Relaxed point defects in SrSbBiO6 (P312)

Each is one defect in a periodic cell, named by the atoms that it adds and removes. Nearby atoms may have rearranged, and its site needn't be the most stable one. Unless it was free, the lattice is the bulk crystal's, which may come from another functional.

O in place of one Sr atom (Bi8O49Sb8Sr7, charge -1, atomic moments summing to 0.8 μB), loosely relaxed in r2SCAN:
72
Lattice="0 0 -10.7522 -5.4343 -9.4124 0 -10.8685 0 0" pbc="T T T"
Sr -8.128 -4.673 -10.714
Sr -2.75 -4.707 -10.721
Sr -5.462 -0.045 -10.725
O -11.81 -7.628 -9.24
O -6.41 -7.538 -9.212
O -9.234 -6.412 -9.223
O -11.575 -4.795 -9.219
O -6.128 -4.756 -9.159
O -3.689 -2.921 -9.159
O -1.14 -1.782 -9.203
O -6.501 -1.74 -9.171
O -8.774 -0.105 -9.231
O -3.447 -0.091 -9.17
O -3.783 -6.353 -9.144
O -9.065 -2.97 -9.144
Bi -13.605 -7.876 -8.119
Bi -8.127 -7.841 -8.096
Sb -10.873 -6.286 -8.101
Bi -10.892 -3.127 -8.088
Sb -8.158 -1.564 -8.055
Sb -5.45 -6.276 -8.043
Bi -5.438 -3.136 -8.002
Sb -2.715 -1.573 -8.038
O -9.907 -7.612 -6.955
O -12.501 -6.478 -6.958
O -4.485 -7.627 -6.932
O -7.079 -6.433 -6.878
O -10.225 -4.789 -6.939
O -4.768 -4.791 -6.872
O -7.21 -2.89 -6.881
O -1.774 -2.914 -6.876
O -9.798 -1.724 -6.925
O -4.354 -1.706 -6.885
O -7.471 -0.074 -6.898
O -2.037 -0.071 -6.909
Sr -10.879 -9.362 -5.403
Sr -13.542 -4.781 -5.429
Sr -8.192 -4.694 -5.426
Sr -10.845 -0.002 -5.414
O -9.268 -6.42 -3.864
O -3.787 -6.43 -3.862
O -6.136 -4.812 -3.862
O -9.09 -2.905 -3.861
O -3.697 -2.937 -3.937
O -6.52 -1.708 -3.871
O -6.359 -7.658 -3.786
O -11.841 -7.593 -3.82
O -11.549 -4.753 -3.808
O -1.052 -1.682 -3.781
O -8.858 -0.065 -3.808
O -3.351 -0.072 -3.733
Bi -5.467 -3.147 -2.758
Sb -2.734 -1.694 -2.769
Bi -8.153 -7.743 -2.705
Sb -10.894 -6.263 -2.683
Sb -5.394 -6.263 -2.695
Sb -8.151 -1.562 -2.702
Bi -13.603 -7.843 -2.649
Bi -10.818 -3.134 -2.645
O -9.92 -7.636 -1.571
O -7.074 -6.339 -1.592
O -10.138 -4.815 -1.551
O -4.727 -4.733 -1.597
O -1.813 -3.005 -1.622
O -7.182 -2.915 -1.581
O -4.34 -1.74 -1.617
O -7.385 -0.087 -1.604
O -4.44 -7.511 -1.518
O -12.495 -6.413 -1.531
O -9.725 -1.778 -1.534
O -2.085 -0.119 -1.439
O -0.979 -0.245 -0.703

O in place of one Sr atom (Bi8O49Sb8Sr7, charge -3, atomic moments summing to 0.9 μB), loosely relaxed in r2SCAN:
72
Lattice="0 0 -10.7522 -5.4343 -9.4124 0 -10.8685 0 0" pbc="T T T"
O -6.386 -7.525 -9.256
O -11.787 -7.652 -9.235
O -9.216 -6.394 -9.235
O -3.748 -6.363 -9.167
O -11.585 -4.796 -9.196
O -6.1 -4.739 -9.18
O -1.138 -1.816 -9.173
O -8.787 -0.122 -9.199
O -9.065 -2.974 -9.113
O -3.688 -2.911 -9.145
O -6.504 -1.731 -9.145
O -3.458 -0.098 -9.144
Bi -13.584 -7.89 -8.118
Bi -8.102 -7.834 -8.131
Sb -10.854 -6.292 -8.112
Sb -5.421 -6.268 -8.078
Bi -10.887 -3.138 -8.048
Bi -5.437 -3.131 -7.987
Sb -8.157 -1.573 -8.015
Sb -2.716 -1.576 -8.012
O -9.873 -7.605 -6.968
O -4.477 -7.629 -6.961
O -12.48 -6.489 -6.964
O -7.062 -6.411 -6.932
O -10.21 -4.803 -6.928
O -4.72 -4.797 -6.906
O -7.217 -2.926 -6.866
O -9.807 -1.713 -6.896
O -4.356 -1.698 -6.867
O -7.447 -0.078 -6.883
O -2.001 -0.057 -6.939
O -1.777 -2.916 -6.846
Sr -13.511 -4.801 -5.38
Sr -10.823 -9.312 -5.322
Sr -5.451 -9.329 -5.337
Sr -8.207 -4.794 -5.333
O -6.078 -4.734 -3.978
O -6.307 -7.501 -3.937
O -3.753 -6.405 -3.892
O -3.652 -3.011 -3.942
O -9.07 -2.915 -3.865
O -6.513 -1.679 -3.897
O -11.898 -7.556 -3.834
O -9.334 -6.404 -3.804
O -11.531 -4.726 -3.805
O -1.005 -1.651 -3.756
O -3.412 -0.225 -3.847
O -8.866 -0.067 -3.822
Sb -5.409 -6.229 -2.767
Bi -5.445 -3.145 -2.803
Sb -2.746 -1.692 -2.798
Bi -13.636 -7.818 -2.657
Sb -8.133 -1.553 -2.726
Bi -8.141 -7.779 -2.589
Sb -10.922 -6.253 -2.642
Bi -10.811 -3.112 -2.633
O -4.64 -4.717 -1.684
O -1.83 -3.065 -1.68
O -4.494 -7.527 -1.572
O -12.606 -6.324 -1.572
O -6.992 -6.089 -1.637
O -7.154 -2.893 -1.606
O -4.38 -1.789 -1.627
O -7.389 -0.069 -1.616
O -10.136 -7.575 -1.466
O -10.192 -4.768 -1.495
O -9.661 -1.8 -1.515
O -2.271 -0.4 -1.196
O -1.074 -0.556 -0.581
Sr -5.411 -0.048 -0.051
Sr -2.767 -4.667 -0.02
Sr -8.112 -4.648 -0.035

O in place of one Bi atom (Bi7O49Sb8Sr8, charge +1), loosely relaxed in r2SCAN:
72
Lattice="0 0 -10.7522 -5.4343 -9.4124 0 -10.8685 0 0" pbc="T T T"
Sr -5.485 -9.382 -10.748
O -6.51 -1.817 -9.495
O -8.968 -0.12 -9.429
O -11.891 -1.918 -9.277
O -6.092 -4.757 -9.217
O -8.983 -3.108 -9.153
O -3.616 -2.985 -9.194
O -3.285 -0.13 -9.212
O -6.327 -7.565 -9.059
O -9.353 -6.626 -9.147
O -11.587 -5.024 -9.136
O -14.525 -6.342 -8.827
O -11.816 -8.228 -8.673
Sb -8.14 -1.387 -8.363
Bi -10.761 -3.253 -8.068
Bi -5.442 -2.997 -8.139
Sb -2.605 -1.649 -8.098
Bi -8.162 -7.924 -7.972
Sb -5.554 -6.136 -7.958
Sb -10.953 -6.477 -7.948
O -13.932 -7.185 -7.747
O -12.24 -9.161 -7.604
O -12.888 -6.38 -6.97
O -7.128 -2.478 -6.974
O -9.698 -1.683 -7.045
O -4.233 -1.729 -6.953
O -1.901 -0.14 -6.953
O -15.056 -7.359 -6.858
O -12.521 -2.946 -6.917
O -7.108 -6.448 -6.807
O -10.306 -4.944 -6.831
O -4.93 -4.646 -6.84
O -9.898 -7.662 -6.742
Sr -8.118 -4.542 -5.366
Sr -5.497 -0.154 -5.39
Sr -2.822 -4.537 -5.295
Sr -10.833 -0.203 -5.339
O -6.32 -7.673 -3.858
O -11.776 -7.613 -3.873
O -9.212 -2.844 -3.886
O -1.181 -1.749 -3.851
O -8.789 -0.073 -3.893
O -3.46 -0.062 -3.862
O -3.757 -6.409 -3.829
O -9.184 -6.321 -3.838
O -11.614 -4.773 -3.822
O -6.121 -4.819 -3.806
O -3.775 -2.86 -3.81
O -6.584 -1.831 -3.845
Bi -8.134 -7.83 -2.771
Bi -13.541 -7.858 -2.717
Sb -10.849 -6.257 -2.731
Sb -5.397 -6.313 -2.7
Bi -10.933 -3.119 -2.684
Sb -8.198 -1.58 -2.701
Sb -2.797 -1.544 -2.686
Bi -5.498 -3.173 -2.621
O -9.874 -7.568 -1.589
O -4.431 -7.631 -1.559
O -7.026 -6.489 -1.562
O -10.227 -4.756 -1.55
O -7.325 -2.991 -1.577
O -1.841 -2.898 -1.563
O -9.851 -1.671 -1.591
O -7.415 -0.112 -1.613
O -2.088 -0.064 -1.579
O -12.454 -6.473 -1.543
O -4.734 -4.814 -1.528
O -4.42 -1.714 -1.525
Sr -10.833 -9.354 -0.045
Sr -8.187 -4.829 -0.036
Sr -13.498 -4.686 -0.049

O in place of one Bi atom (Bi7O49Sb8Sr8, charge +3), loosely relaxed in r2SCAN:
72
Lattice="0 0 -10.7522 -5.4343 -9.4124 0 -10.8685 0 0" pbc="T T T"
O -6.421 -7.567 -9.328
O -9.142 -2.757 -9.257
O -6.6 -1.728 -9.29
O -9.345 -6.629 -9.219
O -11.444 -4.899 -9.21
O -6.142 -4.788 -9.245
O -3.674 -2.968 -9.214
O -1.076 -1.791 -9.214
O -3.416 -0.15 -9.186
O -14.403 -6.152 -8.899
O -11.794 -8.349 -8.594
O -14.766 -9.037 -8.545
Sb -5.49 -6.289 -8.162
Bi -8.153 -7.942 -8.06
O -13.586 -6.949 -8.052
Bi -5.437 -3.146 -8.099
Sb -2.706 -1.644 -8.069
Sb -8.143 -1.541 -8.077
Sb -10.816 -6.301 -7.955
Bi -10.849 -3.153 -8.045
O -12.394 -9.04 -7.591
O -15.378 -8.368 -7.543
O -12.762 -6.16 -7.202
O -6.968 -6.618 -6.902
O -4.867 -4.885 -6.908
O -10.146 -4.791 -6.892
O -1.738 -2.966 -6.923
O -7.135 -2.73 -6.88
O -4.336 -1.798 -6.922
O -9.686 -1.733 -6.863
O -2.009 -0.149 -6.942
O -9.883 -7.576 -6.791
Sr -8.054 -4.718 -5.305
Sr -2.852 -4.605 -5.258
Sr -5.356 -0.076 -5.264
Sr -0.049 -0.047 -5.273
O -11.819 -7.638 -3.851
O -9.099 -2.937 -3.853
O -1.112 -1.734 -3.862
O -8.8 -0.112 -3.864
O -6.372 -7.601 -3.823
O -3.795 -6.483 -3.849
O -9.244 -6.384 -3.831
O -11.628 -4.798 -3.832
O -6.044 -4.783 -3.82
O -3.71 -2.837 -3.819
O -6.503 -1.74 -3.789
O -3.376 -0.037 -3.837
Bi -13.582 -7.885 -2.694
Bi -8.149 -7.791 -2.7
Sb -10.896 -6.282 -2.715
Sb -5.4 -6.282 -2.667
Bi -10.88 -3.148 -2.741
Sb -8.155 -1.607 -2.686
Sb -2.725 -1.533 -2.691
Bi -5.431 -3.152 -2.627
O -9.918 -7.597 -1.568
O -7.052 -6.398 -1.552
O -10.264 -4.78 -1.556
O -1.743 -2.843 -1.562
O -9.808 -1.733 -1.586
O -2.067 -0.037 -1.55
O -4.474 -7.638 -1.532
O -12.496 -6.495 -1.529
O -4.675 -4.8 -1.536
O -7.221 -2.948 -1.527
O -4.334 -1.73 -1.514
O -7.503 -0.112 -1.515
Sr -8.245 -4.746 -0.078
Sr -13.444 -4.622 -0.119
Sr -0.091 -0.056 -0.119
Sr -5.374 -0.021 -0.111

O in place of one Bi atom (Bi7O49Sb8Sr8, charge -1), loosely relaxed in r2SCAN:
72
Lattice="0 0 -10.7522 -5.4343 -9.4124 0 -10.8685 0 0" pbc="T T T"
Sr -16.244 -9.353 -10.696
Sr -10.963 -9.397 -10.703
Sr -13.566 -4.772 -10.701
Sr -8.162 -4.685 -10.65
O -13.923 -9.222 -9.355
O -12.258 -7.471 -9.36
O -14.552 -6.899 -9.371
O -9.565 -6.554 -9.3
O -5.837 -4.994 -9.301
O -11.491 -4.629 -9.263
O -9.078 -2.531 -9.314
O -6.427 -1.839 -9.26
O -6.539 -7.636 -9.247
O -3.563 -2.986 -9.151
O -1.081 -1.572 -9.153
O -3.546 -0.13 -9.154
O -13.574 -7.82 -8.769
Bi -8.324 -7.822 -8.098
Bi -5.384 -3.274 -8.091
Bi -10.78 -2.997 -8.093
Sb -5.466 -6.472 -7.966
Sb -11.052 -6.147 -7.977
Sb -2.728 -1.563 -8.013
Sb -7.975 -1.452 -7.985
O -7.256 -6.32 -7.063
O -7.224 -3.096 -7.073
O -12.595 -6.105 -6.959
O -10.033 -4.678 -7.048
O -4.729 -7.806 -6.923
O -10.065 -7.551 -6.931
O -4.753 -4.911 -6.916
O -1.645 -2.794 -6.873
O -4.333 -1.883 -6.869
O -9.682 -1.626 -6.928
O -7.165 -0.171 -6.926
O -2.203 -0.008 -6.872
Sr -8.16 -4.694 -5.374
Sr -2.731 -4.67 -5.407
Sr -5.407 -0.002 -5.402
Sr -0.03 -0.013 -5.404
O -11.798 -7.627 -3.803
O -6.389 -7.592 -3.788
O -9.221 -6.424 -3.788
O -3.802 -6.378 -3.802
O -11.555 -4.783 -3.789
O -6.131 -4.752 -3.792
O -9.124 -2.911 -3.795
O -3.678 -2.88 -3.759
O -6.534 -1.712 -3.792
O -1.101 -1.721 -3.756
O -8.879 -0.078 -3.807
O -3.393 -0.07 -3.751
Bi -13.596 -7.833 -2.717
Sb -10.86 -6.281 -2.664
Sb -5.439 -6.244 -2.665
Sb -8.179 -1.562 -2.672
Bi -8.14 -7.835 -2.63
Bi -10.888 -3.143 -2.638
Bi -5.447 -3.11 -2.638
Sb -2.724 -1.559 -2.604
O -7.487 -0.065 -1.551
O -9.929 -7.627 -1.516
O -4.488 -7.597 -1.549
O -12.506 -6.429 -1.548
O -7.079 -6.378 -1.511
O -10.16 -4.79 -1.514
O -4.74 -4.762 -1.518
O -7.238 -2.912 -1.516
O -1.791 -2.931 -1.482
O -9.809 -1.705 -1.523
O -4.379 -1.682 -1.481
O -2.001 -0.066 -1.479

O in place of one Bi atom (Bi7O49Sb8Sr8, charge -3), loosely relaxed in r2SCAN:
72
Lattice="0 0 -10.7522 -5.4343 -9.4124 0 -10.8685 0 0" pbc="T T T"
Sr -13.484 -4.762 -10.669
Sr -10.729 -0.007 -10.667
Sr -10.964 -9.36 -10.616
Sr -8.316 -4.569 -10.648
O -4.045 -6.292 -9.703
O -6.481 -7.649 -9.399
O -11.6 -7.572 -9.325
O -11.412 -4.694 -9.28
O -6.306 -4.706 -9.236
O -3.694 -2.892 -9.234
O -1.069 -1.689 -9.177
O -3.449 -0.095 -9.184
O -9.149 -6.316 -9.137
O -9.083 -2.63 -9.133
O -6.542 -1.616 -9.03
O -14.394 -9.358 -8.814
Sb -5.364 -6.294 -8.395
Bi -8.144 -7.817 -8.115
Sb -10.968 -6.321 -8.07
Bi -5.468 -3.163 -8.072
Sb -2.725 -1.577 -8.068
O -14.128 -8.155 -8.028
Bi -10.826 -3.133 -8.019
Sb -8.112 -1.492 -7.737
O -15.34 -7.804 -7.299
O -4.68 -4.869 -7.111
O -6.841 -6.553 -7.005
O -10.042 -4.76 -6.995
O -9.805 -7.545 -6.869
O -7.227 -3.121 -6.916
O -1.788 -2.927 -6.945
O -4.342 -1.782 -6.898
O -2.027 -0.08 -6.943
O -12.386 -6.217 -6.84
O -9.847 -1.777 -6.735
O -7.421 -0.376 -6.424
Sr -10.822 -9.33 -5.452
Sr -5.403 -9.312 -5.453
Sr -8.113 -4.908 -5.479
Sr -13.596 -4.793 -5.519
O -3.836 -6.477 -3.881
O -11.571 -4.808 -3.851
O -6.093 -4.742 -3.851
O -11.828 -7.674 -3.799
O -6.438 -7.551 -3.849
O -9.257 -6.456 -3.81
O -9.027 -2.996 -3.807
O -3.609 -2.887 -3.824
O -6.468 -1.668 -3.776
O -1.026 -1.67 -3.828
O -8.917 -0.132 -3.768
O -3.369 -0.053 -3.79
Bi -13.626 -7.873 -2.703
Sb -10.899 -6.302 -2.696
Sb -5.446 -6.243 -2.702
Bi -10.851 -3.162 -2.745
Bi -5.381 -3.109 -2.683
Sb -8.13 -1.605 -2.681
Sb -2.669 -1.548 -2.677
Bi -8.149 -7.826 -2.625
O -4.559 -7.661 -1.622
O -12.554 -6.425 -1.598
O -7.097 -6.325 -1.569
O -10.212 -4.808 -1.572
O -4.674 -4.776 -1.6
O -1.729 -2.912 -1.576
O -9.944 -7.628 -1.532
O -7.156 -2.913 -1.525
O -9.756 -1.81 -1.528
O -4.306 -1.684 -1.54
O -7.533 -0.088 -1.51
O -1.945 -0.062 -1.535

O in place of one Bi atom (Bi7O49Sb8Sr8, charge -2, atomic moments summing to 0.9 μB), loosely relaxed in r2SCAN:
72
Lattice="0 0 -10.7522 -5.4343 -9.4124 0 -10.8685 0 0" pbc="T T T"
Sr -13.485 -4.751 -10.69
Sr -8.289 -4.586 -10.683
Sr -10.781 -0.017 -10.712
Sr -10.947 -9.368 -10.644
O -3.976 -6.334 -9.599
O -6.46 -7.638 -9.377
O -11.627 -7.573 -9.287
O -11.416 -4.704 -9.269
O -6.268 -4.717 -9.24
O -3.691 -2.894 -9.23
O -9.085 -2.645 -9.151
O -1.072 -1.694 -9.181
O -3.441 -0.09 -9.184
O -9.157 -6.336 -9.149
O -6.543 -1.627 -9.055
O -14.415 -9.349 -8.842
Sb -5.374 -6.287 -8.351
Bi -8.132 -7.826 -8.106
Sb -10.927 -6.303 -8.066
Bi -5.457 -3.157 -8.072
Sb -2.723 -1.576 -8.067
O -14.142 -8.169 -8.042
Bi -10.831 -3.125 -8.028
Sb -8.116 -1.51 -7.784
O -15.33 -7.829 -7.283
O -4.685 -4.865 -7.084
O -6.844 -6.55 -6.986
O -10.063 -4.761 -6.981
O -9.801 -7.543 -6.872
O -12.387 -6.258 -6.859
O -7.213 -3.078 -6.902
O -1.784 -2.929 -6.945
O -4.345 -1.773 -6.902
O -2.024 -0.083 -6.941
O -9.83 -1.77 -6.758
O -7.441 -0.287 -6.534
Sr -13.59 -4.781 -5.488
Sr -10.827 -9.326 -5.436
Sr -5.426 -9.347 -5.413
Sr -8.113 -4.882 -5.446
O -3.833 -6.471 -3.875
O -11.835 -7.665 -3.803
O -6.435 -7.552 -3.848
O -9.26 -6.453 -3.812
O -11.574 -4.807 -3.848
O -6.093 -4.742 -3.849
O -9.035 -2.988 -3.81
O -3.617 -2.89 -3.827
O -6.476 -1.671 -3.787
O -1.033 -1.679 -3.828
O -8.907 -0.127 -3.777
O -3.369 -0.054 -3.798
Bi -13.627 -7.871 -2.698
Sb -10.9 -6.301 -2.694
Sb -5.445 -6.243 -2.7
Bi -10.853 -3.162 -2.737
Bi -5.385 -3.11 -2.686
Sb -8.132 -1.602 -2.682
Sb -2.677 -1.549 -2.681
Bi -8.152 -7.825 -2.634
O -4.554 -7.652 -1.609
O -12.548 -6.433 -1.586
O -7.097 -6.333 -1.567
O -10.216 -4.808 -1.566
O -4.681 -4.776 -1.591
O -1.734 -2.907 -1.573
O -9.944 -7.628 -1.534
O -7.156 -2.911 -1.529
O -9.758 -1.805 -1.53
O -4.314 -1.684 -1.544
O -7.528 -0.088 -1.511
O -1.959 -0.061 -1.539

O in place of one Sb atom (Bi8O49Sb7Sr8, charge +1, atomic moments summing to 1.7 μB), loosely relaxed in r2SCAN:
72
Lattice="0 0 -10.7522 -5.4343 -9.4124 0 -10.8685 0 0" pbc="T T T"
O -6.156 -4.676 -9.571
O -3.577 -2.913 -9.435
O -9.083 -2.796 -9.266
O -6.505 -1.561 -9.28
O -3.476 -0.176 -9.282
O -9.382 -6.54 -9.2
O -11.546 -4.73 -9.165
O -1.014 -1.642 -9.174
O -12.076 -7.473 -9.07
O -14.302 -9.372 -9.035
O -6.463 -7.551 -9.047
O -3.639 -5.717 -8.564
Bi -5.457 -3.188 -8.46
Sb -2.714 -1.691 -8.158
Bi -8.424 -8.003 -8.071
O -6.081 -6.608 -8.099
Bi -10.784 -3.093 -8.063
Sb -8.08 -1.533 -8.064
Sb -10.975 -6.218 -7.971
Bi -13.645 -7.845 -7.66
O -4.08 -4.995 -7.552
O -7.062 -6.516 -7.118
O -7.109 -3.008 -7.094
O -4.354 -2.003 -7.06
O -10.073 -4.772 -6.959
O -1.716 -2.931 -6.961
O -10.041 -7.641 -6.858
O -9.674 -1.771 -6.859
O -7.311 -0.158 -6.853
O -2.199 -0.146 -6.935
O -12.459 -6.351 -6.69
O -15.278 -7.707 -6.562
Sr -0.075 -0.088 -5.354
Sr -8.122 -4.557 -5.347
Sr -2.722 -4.595 -5.289
Sr -5.331 -0.216 -5.341
O -11.755 -7.72 -3.846
O -6.323 -7.58 -3.843
O -9.177 -6.387 -3.845
O -3.731 -6.374 -3.805
O -11.58 -4.828 -3.847
O -6.066 -4.751 -3.833
O -9.166 -2.926 -3.826
O -3.731 -2.802 -3.815
O -6.58 -1.768 -3.829
O -1.136 -1.771 -3.815
O -8.899 -0.114 -3.829
O -3.336 -0.03 -3.82
Bi -13.571 -7.882 -2.756
Bi -8.077 -7.803 -2.692
Sb -10.841 -6.323 -2.748
Sb -5.378 -6.242 -2.689
Bi -10.93 -3.176 -2.687
Sb -8.203 -1.602 -2.687
Bi -5.456 -3.104 -2.623
Sb -2.741 -1.523 -2.633
O -9.846 -7.587 -1.566
O -12.445 -6.539 -1.567
O -10.258 -4.812 -1.558
O -4.673 -4.749 -1.57
O -4.434 -7.586 -1.545
O -7.013 -6.389 -1.541
O -7.26 -2.944 -1.545
O -1.821 -2.914 -1.533
O -9.83 -1.778 -1.545
O -4.409 -1.611 -1.535
O -7.539 -0.109 -1.549
O -1.963 -0.048 -1.541
Sr -13.488 -4.77 -0.088
Sr -11.006 -9.215 -0.034
Sr -8.271 -4.727 -0.029
Sr -10.718 -0.054 -0.031

O in place of one Sb atom (Bi8O49Sb7Sr8, charge +3, atomic moments summing to 1.7 μB), loosely relaxed in r2SCAN:
72
Lattice="0 0 -10.7522 -5.4343 -9.4124 0 -10.8685 0 0" pbc="T T T"
O -5.96 -4.664 -9.711
O -3.547 -2.993 -9.359
O -9.099 -2.861 -9.276
O -6.555 -1.52 -9.343
O -3.495 -0.238 -9.263
O -9.391 -6.567 -9.196
O -11.554 -4.774 -9.16
O -0.999 -1.709 -9.186
O -6.529 -7.451 -9.122
O -14.351 -9.401 -8.992
O -12.072 -7.531 -9.043
O -3.648 -5.725 -8.614
Bi -5.443 -3.011 -8.495
O -6.198 -6.489 -8.242
Bi -8.472 -8.046 -8.071
Sb -2.655 -1.69 -8.128
Sb -8.14 -1.584 -8.105
Sb -10.982 -6.245 -7.959
Bi -10.79 -3.151 -8.044
Bi -13.579 -7.957 -7.62
O -4.093 -5.194 -7.577
O -7.067 -6.445 -7.217
O -7.096 -3.119 -7.225
O -4.333 -1.954 -7.047
O -2.096 -0.116 -6.973
O -10.078 -4.813 -6.938
O -1.717 -2.95 -6.934
O -9.665 -1.83 -6.851
O -10.074 -7.683 -6.85
O -7.312 -0.28 -6.838
O -12.507 -6.353 -6.72
O -4.395 -7.59 -6.627
Sr -8.119 -4.558 -5.282
Sr -5.344 -0.204 -5.252
Sr -0.039 -0.038 -5.312
Sr -2.704 -4.58 -5.21
O -11.58 -4.814 -3.859
O -11.776 -7.714 -3.844
O -6.32 -7.542 -3.83
O -9.181 -6.363 -3.845
O -3.73 -6.343 -3.756
O -6.045 -4.731 -3.784
O -9.143 -2.923 -3.814
O -3.734 -2.782 -3.792
O -6.578 -1.768 -3.792
O -1.138 -1.744 -3.834
O -8.895 -0.115 -3.806
O -3.326 -0.008 -3.824
Sb -10.853 -6.312 -2.761
Bi -13.585 -7.881 -2.728
Bi -8.079 -7.781 -2.691
Bi -10.927 -3.148 -2.716
Sb -8.196 -1.602 -2.655
Sb -5.381 -6.228 -2.641
Bi -5.444 -3.086 -2.581
Sb -2.735 -1.491 -2.632
O -9.834 -7.538 -1.559
O -12.431 -6.566 -1.552
O -4.445 -7.579 -1.513
O -7.028 -6.369 -1.522
O -10.339 -4.795 -1.549
O -4.692 -4.736 -1.471
O -7.249 -2.941 -1.503
O -1.805 -2.873 -1.548
O -9.82 -1.802 -1.524
O -4.395 -1.591 -1.507
O -7.569 -0.103 -1.509
O -1.966 -0.019 -1.533
Sr -13.369 -4.736 -0.179
Sr -10.994 -9.16 -0.101
Sr -8.358 -4.745 -0.108
Sr -10.726 -0.074 -0.075

O in place of one Sb atom (Bi8O49Sb7Sr8, charge -1), loosely relaxed in r2SCAN:
72
Lattice="0 0 -10.7522 -5.4343 -9.4124 0 -10.8685 0 0" pbc="T T T"
Sr -16.243 -9.373 -10.717
Sr -8.148 -4.798 -10.715
Sr -2.802 -4.674 -10.712
Sr -5.44 -0.009 -10.63
O -6.419 -7.21 -9.524
O -4.126 -6.647 -9.495
O -5.759 -4.95 -9.513
O -8.645 -9.29 -9.247
O -12.1 -7.553 -9.245
O -9.386 -6.427 -9.231
O -11.678 -4.754 -9.18
O -9.077 -3.031 -9.183
O -3.6 -2.783 -9.229
O -6.441 -1.993 -9.245
O -1 -1.64 -9.179
O -8.778 -0.209 -9.225
O -5.442 -6.269 -8.945
Sb -11.017 -6.303 -8.084
Bi -10.875 -3.144 -8.055
Sb -8.066 -1.687 -8.085
Sb -2.671 -1.437 -8.081
Bi -13.756 -7.94 -7.933
Bi -8.153 -7.661 -7.942
Bi -5.28 -3.234 -7.935
O -10.081 -7.685 -7.009
O -4.335 -1.553 -7.004
O -7.331 -0.188 -7.011
O -7.421 -9.389 -6.923
O -12.621 -6.443 -6.921
O -7.29 -6.262 -6.874
O -10.319 -4.828 -6.904
O -4.502 -4.68 -6.866
O -7.145 -3.011 -6.924
O -1.743 -2.782 -6.903
O -9.692 -1.822 -6.904
O -15.382 -7.897 -6.843
Sr -13.52 -4.675 -5.378
Sr -8.232 -4.672 -5.379
Sr -10.877 -0.096 -5.376
Sr -5.442 -0.002 -5.387
O -6.384 -7.661 -3.828
O -11.809 -7.62 -3.79
O -9.244 -6.443 -3.788
O -3.781 -6.41 -3.825
O -11.527 -4.785 -3.763
O -6.165 -4.78 -3.826
O -9.128 -2.888 -3.763
O -3.677 -2.918 -3.785
O -1.102 -1.763 -3.763
O -6.533 -1.71 -3.786
O -8.839 -0.083 -3.786
O -3.418 -0.107 -3.789
Bi -8.15 -7.87 -2.679
Bi -13.587 -7.835 -2.675
Sb -5.445 -6.285 -2.737
Bi -5.461 -3.149 -2.676
Sb -10.864 -6.29 -2.633
Bi -10.875 -3.146 -2.605
Sb -8.16 -1.56 -2.631
Sb -2.736 -1.589 -2.632
O -4.509 -7.629 -1.582
O -7.077 -6.424 -1.584
O -4.75 -4.804 -1.58
O -9.921 -7.649 -1.512
O -12.52 -6.41 -1.521
O -10.164 -4.802 -1.487
O -7.228 -2.935 -1.521
O -1.794 -2.935 -1.484
O -9.799 -1.703 -1.485
O -4.382 -1.729 -1.508
O -7.46 -0.065 -1.505
O -2.016 -0.093 -1.522

O in place of one Sb atom (Bi8O49Sb7Sr8, charge -3), loosely relaxed in r2SCAN:
72
Lattice="0 0 -10.7522 -5.4343 -9.4124 0 -10.8685 0 0" pbc="T T T"
Sr -10.919 -9.346 -10.685
Sr -13.512 -4.761 -10.673
Sr -8.343 -4.601 -10.749
Sr -10.791 -0.155 -10.698
O -6.346 -4.659 -9.543
O -6.324 -7.953 -9.298
O -9.135 -6.478 -9.305
O -11.35 -4.769 -9.273
O -3.71 -2.998 -9.264
O -9.202 -2.667 -9.314
O -6.544 -1.65 -9.271
O -1.184 -1.801 -9.22
O -14.286 -9.306 -9.143
O -11.73 -7.616 -9.121
O -3.541 -0.176 -9.149
O -14.318 -6.083 -8.926
Bi -5.607 -3.325 -8.291
Bi -7.966 -7.916 -8.22
Sb -10.703 -6.282 -8.092
Bi -10.855 -3.103 -8.055
Sb -2.829 -1.684 -8.062
Sb -8.146 -1.427 -8.109
Bi -13.594 -7.643 -7.914
O -5.675 -6.166 -7.138
O -7.342 -2.885 -7.051
O -9.652 -7.57 -6.958
O -9.941 -4.72 -7.038
O -1.817 -3.061 -6.968
O -9.832 -1.592 -6.965
O -7.303 -0.054 -6.998
O -4.453 -1.989 -6.949
O -2.104 -0.208 -6.924
O -12.17 -6.371 -6.82
O -7.001 -6.594 -6.677
O -5.408 -4.857 -6.637
O -14.654 -7.544 -6.197
Sr -2.934 -5.008 -5.599
Sr -5.347 -0.006 -5.557
Sr -5.43 -9.183 -5.524
Sr -8.034 -4.641 -5.449
O -11.851 -7.689 -3.872
O -9.242 -6.423 -3.878
O -11.646 -4.83 -3.939
O -9.103 -2.947 -3.914
O -3.673 -2.909 -3.863
O -6.523 -1.724 -3.873
O -1.079 -1.66 -3.904
O -3.405 -0.042 -3.864
O -6.357 -7.584 -3.752
O -8.929 -0.111 -3.821
O -3.816 -6.349 -3.688
O -6.135 -4.786 -3.746
Sb -10.914 -6.306 -2.79
Bi -10.921 -3.164 -2.84
Bi -13.632 -7.878 -2.714
Bi -8.158 -7.819 -2.687
Bi -5.42 -3.116 -2.68
Sb -8.172 -1.604 -2.748
Sb -2.717 -1.547 -2.749
Sb -5.45 -6.25 -2.559
O -10.254 -4.796 -1.674
O -9.958 -7.621 -1.61
O -12.507 -6.478 -1.596
O -7.225 -2.92 -1.6
O -1.777 -2.909 -1.636
O -9.804 -1.828 -1.625
O -4.359 -1.649 -1.601
O -7.504 -0.115 -1.581
O -2.019 -0.075 -1.589
O -4.498 -7.642 -1.49
O -7.138 -6.376 -1.515
O -4.721 -4.736 -1.501
